Relaxed structures from a DFT study of the C54 TiSi2(001) / 7.7 Cl atoms per nm² / bcc Mo(110) junction

They can include metastable forms and reference structures, such as a clean host or a free molecule. Learned potentials proposed many of the starting structures, and made any amorphous part.

One of the parted halves (ClMo55Si6Ti2), relaxed in r2SCAN with the first 22 atoms held:
64
Lattice="8.2254 0 0 0.3278 9.4739 0 0 0 38" pbc="T T F"
Mo 4.194 0.141 28.452
Mo 7.215 1.002 28.452
Mo 2.01 1.863 28.452
Mo 5.031 2.724 28.452
Mo 8.052 3.586 28.452
Mo 2.847 4.447 28.452
Mo 5.868 5.308 28.452
Mo 0.664 6.169 28.452
Mo 3.685 7.031 28.452
Mo 6.705 7.892 28.452
Mo 1.501 8.753 28.452
Mo 5.704 0.571 30.669
Mo 0.5 1.433 30.669
Mo 3.521 2.294 30.669
Mo 6.542 3.155 30.669
Mo 1.337 4.016 30.669
Mo 4.358 4.878 30.669
Mo 7.379 5.739 30.669
Mo 2.174 6.6 30.669
Mo 5.195 7.461 30.669
Mo 8.216 8.323 30.669
Mo 3.011 9.184 30.669
Ti 6.614 7.853 19.633
Si 5.233 2.132 19.699
Ti 1.654 8.656 19.71
Si 3.803 6.895 19.835
Si 7.331 0.743 19.877
Cl 1.829 2.782 19.875
Si 5.793 5.417 19.888
Si 0.544 6.402 19.944
Si 4.424 9.396 19.871
Mo 3.51 2.247 21.7
Mo 6.538 3.116 21.707
Mo 0.556 1.48 21.758
Mo 1.276 4.149 21.795
Mo 4.317 4.883 21.828
Mo 8.222 8.336 21.805
Mo 5.71 0.55 21.877
Mo 7.362 5.712 21.867
Mo 2.194 6.588 21.857
Mo 5.216 7.467 21.867
Mo 3.017 9.14 21.901
Mo 4.189 0.15 24.049
Mo 7.227 1.006 24.022
Mo 2.037 1.873 23.997
Mo 5.055 2.722 23.96
Mo 8.064 3.573 23.96
Mo 2.827 4.409 23.982
Mo 5.841 5.287 24.015
Mo 1.479 8.768 24.044
Mo 0.649 6.184 24.052
Mo 3.691 7.028 24.062
Mo 6.723 7.885 24.056
Mo 5.703 0.583 26.226
Mo 0.496 1.445 26.23
Mo 3.513 2.298 26.222
Mo 6.537 3.156 26.225
Mo 1.339 4.013 26.216
Mo 4.361 4.863 26.228
Mo 7.381 5.723 26.235
Mo 2.18 6.592 26.232
Mo 5.201 7.457 26.238
Mo 8.213 8.33 26.241
Mo 3.008 9.187 26.244

One of the parted halves (Cl3Mo3Si42Ti22), relaxed in r2SCAN with the first 24 atoms held:
70
Lattice="8.2254 0 0 0.3278 9.4739 0 0 0 38" pbc="T T F"
Si 0.713 1.214 6.5
Si 3.481 1.155 6.5
Ti 6.21 1.184 6.507
Si 7.676 3.523 6.5
Ti 2.179 3.553 6.507
Si 4.908 3.582 6.5
Si 3.645 5.892 6.5
Ti 6.374 5.921 6.507
Si 0.877 5.951 6.5
Ti 2.343 8.29 6.507
Si 5.072 8.319 6.5
Si 7.84 8.26 6.5
Ti 0 0 8.623
Si 2.729 0.03 8.63
Si 1.466 2.339 8.63
Ti 4.195 2.368 8.623
Si 6.923 2.398 8.63
Ti 0.164 4.737 8.623
Si 5.661 4.707 8.63
Si 2.893 4.767 8.63
Si 1.63 7.076 8.63
Ti 4.359 7.105 8.623
Si 7.087 7.135 8.63
Si 5.824 9.444 8.63
Si 6.845 0.047 10.75
Si 5.593 2.344 10.775
Ti 0.083 2.373 10.782
Si 2.824 2.422 10.768
Si 1.549 4.695 10.791
Ti 4.281 4.742 10.79
Si 7.002 4.783 10.794
Si 5.733 7.038 10.768
Si 2.971 7.132 10.782
Ti 8.465 7.099 10.781
Si 1.709 9.431 10.759
Ti 4.442 9.471 10.771
Ti 2.097 1.199 12.848
Ti 6.452 8.3 12.828
Si 4.845 1.226 12.888
Si 7.572 1.158 12.913
Si 3.563 3.53 12.929
Si 0.784 3.592 12.923
Ti 6.296 3.553 12.931
Ti 2.252 5.925 12.937
Si 4.991 5.944 12.948
Si 0.976 8.312 12.895
Si 3.714 8.283 12.906
Si 7.754 5.896 12.966
Si 3.543 1.2 14.946
Si 7.819 8.344 14.902
Si 5.093 8.432 14.934
Si 0.672 1.179 14.966
Si 7.675 3.421 15.145
Ti 2.183 3.536 15.078
Si 4.908 3.45 15.125
Si 0.932 5.94 15.136
Si 3.569 5.883 15.08
Ti 2.334 8.316 15.083
Ti 6.216 1.201 15.19
Ti 6.365 5.932 15.193
Mo 4.568 7.211 16.917
Mo 8.111 7.259 16.999
Mo 6.384 3.382 17.29
Ti 4.129 4.678 17.26
Ti 0.353 4.652 17.352
Si 2.222 6.861 17.355
Cl 2.336 3.104 17.626
Cl 6.108 0.951 17.652
Si 6.328 5.814 17.847
Cl 7.821 3.344 19.31

One of the parted halves (Cl3Mo55Si6Ti2), relaxed in r2SCAN with the first 22 atoms held:
66
Lattice="8.2254 0 0 0.3278 9.4739 0 0 0 38" pbc="T T F"
Mo 4.194 0.141 28.452
Mo 7.215 1.002 28.452
Mo 2.01 1.863 28.452
Mo 5.031 2.724 28.452
Mo 8.052 3.586 28.452
Mo 2.847 4.447 28.452
Mo 5.868 5.308 28.452
Mo 0.664 6.169 28.452
Mo 3.685 7.031 28.452
Mo 6.705 7.892 28.452
Mo 1.501 8.753 28.452
Mo 5.704 0.571 30.669
Mo 0.5 1.433 30.669
Mo 3.521 2.294 30.669
Mo 6.542 3.155 30.669
Mo 1.337 4.016 30.669
Mo 4.358 4.878 30.669
Mo 7.379 5.739 30.669
Mo 2.174 6.6 30.669
Mo 5.195 7.461 30.669
Mo 8.216 8.323 30.669
Mo 3.011 9.184 30.669
Cl 0.348 8.59 17.49
Cl 6.146 6.031 17.873
Ti 6.881 7.945 19.448
Ti 1.649 8.54 19.502
Si 5.204 2.091 19.69
Si 4.463 9.268 19.822
Cl 1.854 2.787 19.88
Si 3.564 6.82 19.928
Si 7.297 0.904 19.977
Si 5.776 5.491 19.957
Si 0.663 6.299 20.033
Mo 3.513 2.224 21.694
Mo 6.53 3.105 21.707
Mo 0.6 1.476 21.778
Mo 1.292 4.131 21.827
Mo 4.316 4.884 21.815
Mo 7.348 5.724 21.839
Mo 5.231 7.476 21.808
Mo 8.244 8.349 21.765
Mo 5.706 0.542 21.88
Mo 3.037 9.13 21.872
Mo 2.172 6.599 21.971
Mo 4.185 0.144 24.041
Mo 7.23 1.004 24.017
Mo 2.044 1.862 23.999
Mo 5.055 2.722 23.956
Mo 8.062 3.578 23.961
Mo 2.835 4.404 23.981
Mo 5.842 5.287 24.005
Mo 6.717 7.887 24.033
Mo 1.474 8.775 24.045
Mo 0.634 6.192 24.077
Mo 3.702 7.027 24.07
Mo 5.706 0.582 26.225
Mo 0.497 1.448 26.23
Mo 3.515 2.295 26.221
Mo 6.535 3.156 26.223
Mo 1.337 4.01 26.222
Mo 4.363 4.863 26.229
Mo 7.375 5.726 26.234
Mo 2.177 6.589 26.235
Mo 5.202 7.458 26.236
Mo 8.212 8.334 26.242
Mo 3.012 9.186 26.236

One of the parted halves (Cl4Mo3Si42Ti24), relaxed in r2SCAN with the first 24 atoms held:
73
Lattice="8.2254 0 0 0.3278 9.4739 0 0 0 38" pbc="T T F"
Si 0.713 1.214 6.5
Si 3.481 1.155 6.5
Ti 6.21 1.184 6.507
Si 7.676 3.523 6.5
Ti 2.179 3.553 6.507
Si 4.908 3.582 6.5
Si 3.645 5.892 6.5
Ti 6.374 5.921 6.507
Si 0.877 5.951 6.5
Ti 2.343 8.29 6.507
Si 5.072 8.319 6.5
Si 7.84 8.26 6.5
Ti 0 0 8.623
Si 2.729 0.03 8.63
Si 1.466 2.339 8.63
Ti 4.195 2.368 8.623
Si 6.923 2.398 8.63
Ti 0.164 4.737 8.623
Si 5.661 4.707 8.63
Si 2.893 4.767 8.63
Si 1.63 7.076 8.63
Ti 4.359 7.105 8.623
Si 7.087 7.135 8.63
Si 5.824 9.444 8.63
Si 2.823 2.424 10.739
Si 6.832 0.025 10.764
Si 5.591 2.336 10.759
Ti 0.091 2.377 10.758
Si 1.56 4.719 10.793
Ti 4.289 4.749 10.793
Si 7 4.789 10.792
Si 2.968 7.14 10.806
Si 5.751 7.056 10.797
Ti 8.468 7.101 10.805
Si 1.7 9.397 10.756
Ti 4.427 9.455 10.764
Ti 2.095 1.192 12.787
Si 4.811 1.212 12.825
Si 7.611 1.156 12.829
Si 3.539 3.536 12.914
Ti 6.296 3.536 12.916
Si 0.792 3.599 12.9
Ti 6.449 8.312 12.922
Ti 2.259 5.924 12.962
Si 7.73 5.889 12.973
Si 5.009 5.953 12.959
Si 0.96 8.29 12.989
Si 3.742 8.266 12.977
Si 0.817 1.195 14.882
Si 3.389 1.175 14.869
Ti 6.208 1.204 14.913
Si 4.868 3.425 15.13
Si 7.689 3.368 15.107
Ti 2.187 3.593 15.061
Si 0.832 5.933 15.079
Si 3.666 5.855 15.078
Si 7.812 8.426 15.109
Si 5.116 8.5 15.118
Ti 6.364 5.889 15.192
Ti 2.335 8.262 15.175
Ti 7.957 0.906 17.039
Ti 4.455 1.099 17.042
Mo 4.533 7.179 17.057
Mo 8.197 7.165 17.13
Mo 6.295 3.097 17.217
Ti 0.33 4.498 17.195
Ti 4.103 4.517 17.271
Si 2.244 6.322 17.252
Si 6.345 5.671 17.831
Cl 8.265 2.671 18.823
Cl 4.464 8.944 18.773
Cl 4.392 2.744 18.928
Cl 8.267 8.862 18.876

One of the parted halves (Cl2Mo55Si6), relaxed in r2SCAN with the first 22 atoms held:
63
Lattice="8.2254 0 0 0.3278 9.4739 0 0 0 38" pbc="T T F"
Mo 4.194 0.141 28.452
Mo 7.215 1.002 28.452
Mo 2.01 1.863 28.452
Mo 5.031 2.724 28.452
Mo 8.052 3.586 28.452
Mo 2.847 4.447 28.452
Mo 5.868 5.308 28.452
Mo 0.664 6.169 28.452
Mo 3.685 7.031 28.452
Mo 6.705 7.892 28.452
Mo 1.501 8.753 28.452
Mo 5.704 0.571 30.669
Mo 0.5 1.433 30.669
Mo 3.521 2.294 30.669
Mo 6.542 3.155 30.669
Mo 1.337 4.016 30.669
Mo 4.358 4.878 30.669
Mo 7.379 5.739 30.669
Mo 2.174 6.6 30.669
Mo 5.195 7.461 30.669
Mo 8.216 8.323 30.669
Mo 3.011 9.184 30.669
Cl 2.319 1.064 19.827
Si 5.108 3.484 19.777
Si 2.82 4.736 19.846
Si 0.638 5.805 19.786
Cl 7.257 0.118 19.868
Si 5.784 5.769 19.905
Si 3.725 7.013 19.907
Si 7.877 3.615 19.967
Mo 0.526 1.527 21.566
Mo 3.541 2.336 21.679
Mo 5.765 0.618 21.838
Mo 8.222 8.231 21.83
Mo 3.08 9.086 21.751
Mo 1.331 4.029 21.872
Mo 4.342 4.935 21.927
Mo 7.361 5.727 21.868
Mo 2.128 6.621 21.852
Mo 5.206 7.479 21.907
Mo 6.503 3.158 21.953
Mo 2 1.856 23.931
Mo 1.492 8.8 23.912
Mo 4.17 0.176 23.963
Mo 7.195 0.992 23.973
Mo 4.987 2.724 24.043
Mo 3.7 7.052 24.044
Mo 6.736 7.902 24.012
Mo 8.045 3.566 24.056
Mo 2.836 4.433 24.051
Mo 5.877 5.312 24.085
Mo 0.678 6.165 24.064
Mo 5.708 0.569 26.226
Mo 0.513 1.422 26.218
Mo 3.521 2.285 26.227
Mo 6.547 3.136 26.238
Mo 1.346 4.003 26.236
Mo 4.359 4.88 26.249
Mo 7.379 5.745 26.246
Mo 2.164 6.621 26.227
Mo 5.191 7.481 26.238
Mo 8.216 8.334 26.224
Mo 3.01 9.195 26.213

One of the parted halves (Cl5Mo3Si42Ti24), relaxed in r2SCAN with the first 24 atoms held:
74
Lattice="8.2254 0 0 0.3278 9.4739 0 0 0 38" pbc="T T F"
Si 0.713 1.214 6.5
Si 3.481 1.155 6.5
Ti 6.21 1.184 6.507
Si 7.676 3.523 6.5
Ti 2.179 3.553 6.507
Si 4.908 3.582 6.5
Si 3.645 5.892 6.5
Ti 6.374 5.921 6.507
Si 0.877 5.951 6.5
Ti 2.343 8.29 6.507
Si 5.072 8.319 6.5
Si 7.84 8.26 6.5
Ti 0 0 8.623
Si 2.729 0.03 8.63
Si 1.466 2.339 8.63
Ti 4.195 2.368 8.623
Si 6.923 2.398 8.63
Ti 0.164 4.737 8.623
Si 5.661 4.707 8.63
Si 2.893 4.767 8.63
Si 1.63 7.076 8.63
Ti 4.359 7.105 8.623
Si 7.087 7.135 8.63
Si 5.824 9.444 8.63
Si 2.824 2.429 10.737
Si 6.83 0.022 10.761
Si 5.594 2.345 10.755
Ti 0.092 2.375 10.76
Si 1.561 4.723 10.793
Ti 4.29 4.752 10.793
Si 7.004 4.794 10.796
Si 2.969 7.137 10.809
Si 5.747 7.057 10.801
Ti 8.466 7.101 10.805
Si 1.697 9.392 10.755
Ti 4.427 9.459 10.765
Ti 2.087 1.194 12.778
Si 4.831 1.22 12.819
Si 7.596 1.157 12.834
Si 3.554 3.537 12.902
Ti 6.299 3.542 12.917
Si 0.789 3.603 12.892
Ti 6.45 8.311 12.922
Ti 2.262 5.923 12.972
Si 7.743 5.894 12.984
Si 5.003 5.957 12.966
Si 0.951 8.291 12.991
Si 3.734 8.27 12.973
Si 3.42 1.13 14.819
Si 0.768 1.151 14.864
Ti 6.199 1.219 14.935
Ti 2.197 3.542 15.036
Si 7.72 3.366 15.103
Si 4.873 3.484 15.102
Si 0.867 5.911 15.11
Si 3.649 5.851 15.115
Si 7.785 8.417 15.122
Si 5.113 8.5 15.118
Ti 6.367 5.876 15.197
Ti 2.329 8.267 15.176
Ti 7.925 0.842 17.059
Ti 4.38 1.252 17.055
Mo 4.575 7.193 17.067
Mo 8.207 7.162 17.139
Mo 6.293 3.111 17.207
Ti 0.366 4.48 17.243
Ti 4.103 4.518 17.332
Si 2.277 6.446 17.292
Cl 2.291 2.821 17.439
Si 6.367 5.682 17.828
Cl 4.485 9.028 18.737
Cl 8.283 8.825 18.909
Cl 7.969 2.632 18.965
Cl 4.733 2.834 19.134

One of the parted halves (ClMo55Si6), relaxed in r2SCAN with the first 22 atoms held:
62
Lattice="8.2254 0 0 0.3278 9.4739 0 0 0 38" pbc="T T F"
Mo 4.194 0.141 28.452
Mo 7.215 1.002 28.452
Mo 2.01 1.863 28.452
Mo 5.031 2.724 28.452
Mo 8.052 3.586 28.452
Mo 2.847 4.447 28.452
Mo 5.868 5.308 28.452
Mo 0.664 6.169 28.452
Mo 3.685 7.031 28.452
Mo 6.705 7.892 28.452
Mo 1.501 8.753 28.452
Mo 5.704 0.571 30.669
Mo 0.5 1.433 30.669
Mo 3.521 2.294 30.669
Mo 6.542 3.155 30.669
Mo 1.337 4.016 30.669
Mo 4.358 4.878 30.669
Mo 7.379 5.739 30.669
Mo 2.174 6.6 30.669
Mo 5.195 7.461 30.669
Mo 8.216 8.323 30.669
Mo 3.011 9.184 30.669
Cl 7.443 0.183 19.856
Si 4.957 2.997 19.893
Si 7.947 3.786 19.872
Si 2.846 4.423 19.892
Si 5.872 5.246 19.881
Si 0.782 5.988 19.884
Si 3.76 6.649 19.863
Mo 5.712 0.625 21.699
Mo 0.471 1.469 21.739
Mo 3.48 2.286 21.827
Mo 5.213 7.443 21.815
Mo 8.253 8.239 21.797
Mo 6.516 3.186 21.911
Mo 1.324 4.006 21.873
Mo 4.351 4.862 21.941
Mo 7.378 5.748 21.866
Mo 2.185 6.613 21.891
Mo 3.046 9.186 21.851
Mo 7.203 0.992 23.934
Mo 4.179 0.142 23.964
Mo 1.984 1.864 23.995
Mo 4.991 2.693 24.026
Mo 3.724 7.045 24.027
Mo 6.721 7.918 23.958
Mo 1.505 8.777 23.955
Mo 8.038 3.578 24.058
Mo 2.834 4.445 24.073
Mo 5.881 5.319 24.077
Mo 0.685 6.168 24.064
Mo 5.708 0.568 26.218
Mo 0.506 1.423 26.223
Mo 3.523 2.276 26.231
Mo 6.55 3.137 26.233
Mo 1.342 4.005 26.245
Mo 4.358 4.876 26.243
Mo 7.372 5.755 26.236
Mo 2.168 6.619 26.237
Mo 5.193 7.478 26.234
Mo 8.21 8.338 26.215
Mo 3.011 9.186 26.224

One of the parted halves (Cl4Mo3Si42Ti23), relaxed in r2SCAN with the first 24 atoms held:
72
Lattice="8.2254 0 0 0.3278 9.4739 0 0 0 38" pbc="T T F"
Si 0.713 1.214 6.5
Si 3.481 1.155 6.5
Ti 6.21 1.184 6.507
Si 7.676 3.523 6.5
Ti 2.179 3.553 6.507
Si 4.908 3.582 6.5
Si 3.645 5.892 6.5
Ti 6.374 5.921 6.507
Si 0.877 5.951 6.5
Ti 2.343 8.29 6.507
Si 5.072 8.319 6.5
Si 7.84 8.26 6.5
Ti 0 0 8.623
Si 2.729 0.03 8.63
Si 1.466 2.339 8.63
Ti 4.195 2.368 8.623
Si 6.923 2.398 8.63
Ti 0.164 4.737 8.623
Si 5.661 4.707 8.63
Si 2.893 4.767 8.63
Si 1.63 7.076 8.63
Ti 4.359 7.105 8.623
Si 7.087 7.135 8.63
Si 5.824 9.444 8.63
Si 1.708 9.431 10.743
Ti 4.114 -0.001 10.775
Si 6.847 0.049 10.752
Si 5.596 2.346 10.783
Ti 0.09 2.375 10.774
Si 2.828 2.435 10.762
Si 1.552 4.699 10.803
Ti 4.279 4.741 10.8
Si 6.994 4.769 10.798
Si 5.734 7.035 10.766
Si 2.968 7.13 10.785
Ti 8.46 7.096 10.779
Ti 2.082 1.195 12.816
Ti 6.443 8.301 12.83
Si 4.84 1.232 12.883
Si 7.59 1.166 12.901
Si 0.788 3.589 12.942
Ti 2.255 5.937 12.949
Si 5.001 5.948 12.948
Si 0.977 8.313 12.88
Si 3.714 8.28 12.91
Si 3.55 3.535 12.954
Ti 6.296 3.543 12.962
Si 7.748 5.89 12.951
Si 3.402 1.13 14.906
Si 0.706 1.202 14.945
Si 7.83 8.347 14.881
Si 5.14 8.391 14.96
Ti 6.243 1.218 15.095
Ti 2.196 3.57 15.136
Si 0.877 5.949 15.087
Si 3.644 5.918 15.08
Ti 2.308 8.279 15.072
Si 4.906 3.492 15.164
Si 7.675 3.463 15.193
Ti 6.371 5.891 15.17
Mo 8.061 7.274 16.999
Mo 4.46 7.424 17.018
Ti 4.249 1.671 17.087
Mo 6.313 3.365 17.347
Ti 4.04 4.712 17.266
Ti 0.334 4.772 17.318
Si 2.174 6.666 17.269
Cl 6.552 0.918 17.618
Cl 2.312 3.023 17.75
Si 6.201 5.89 17.794
Cl 4.004 9.313 18.63
Cl 7.818 3.517 19.306

One of the parted halves (Cl2Mo55Si6Ti), relaxed in r2SCAN with the first 22 atoms held:
64
Lattice="8.2254 0 0 0.3278 9.4739 0 0 0 38" pbc="T T F"
Mo 4.194 0.141 28.452
Mo 7.215 1.002 28.452
Mo 2.01 1.863 28.452
Mo 5.031 2.724 28.452
Mo 8.052 3.586 28.452
Mo 2.847 4.447 28.452
Mo 5.868 5.308 28.452
Mo 0.664 6.169 28.452
Mo 3.685 7.031 28.452
Mo 6.705 7.892 28.452
Mo 1.501 8.753 28.452
Mo 5.704 0.571 30.669
Mo 0.5 1.433 30.669
Mo 3.521 2.294 30.669
Mo 6.542 3.155 30.669
Mo 1.337 4.016 30.669
Mo 4.358 4.878 30.669
Mo 7.379 5.739 30.669
Mo 2.174 6.6 30.669
Mo 5.195 7.461 30.669
Mo 8.216 8.323 30.669
Mo 3.011 9.184 30.669
Cl 5.604 0.615 19.153
Si 1.062 5.085 19.413
Ti 6.325 7.855 19.689
Si 0.613 7.297 19.756
Cl 2.22 0.99 19.858
Si 7.84 3.408 19.902
Si 3.171 4.369 19.89
Si 5.948 5.183 19.906
Si 3.913 6.802 19.861
Mo 0.491 1.504 21.708
Mo 3.465 2.304 21.731
Mo 2.172 6.589 21.717
Mo 5.684 0.586 21.765
Mo 7.46 5.765 21.807
Mo 3.006 9.085 21.816
Mo 6.495 3.168 21.906
Mo 1.362 4.021 21.855
Mo 4.415 4.857 21.943
Mo 5.195 7.449 21.928
Mo 8.15 8.385 21.869
Mo 1.996 1.851 23.939
Mo 4.181 0.146 23.962
Mo 7.195 1.019 24.004
Mo 5.007 2.705 24.03
Mo 8.025 3.569 24.029
Mo 0.678 6.171 24.016
Mo 6.732 7.916 24.046
Mo 1.523 8.762 23.958
Mo 2.839 4.445 24.055
Mo 5.886 5.312 24.073
Mo 3.688 7.01 24.064
Mo 5.701 0.568 26.233
Mo 0.5 1.428 26.216
Mo 3.525 2.281 26.222
Mo 6.546 3.145 26.24
Mo 1.344 4.005 26.226
Mo 4.366 4.866 26.249
Mo 7.389 5.739 26.238
Mo 2.169 6.61 26.227
Mo 5.188 7.478 26.241
Mo 8.212 8.329 26.234
Mo 3.001 9.198 26.218
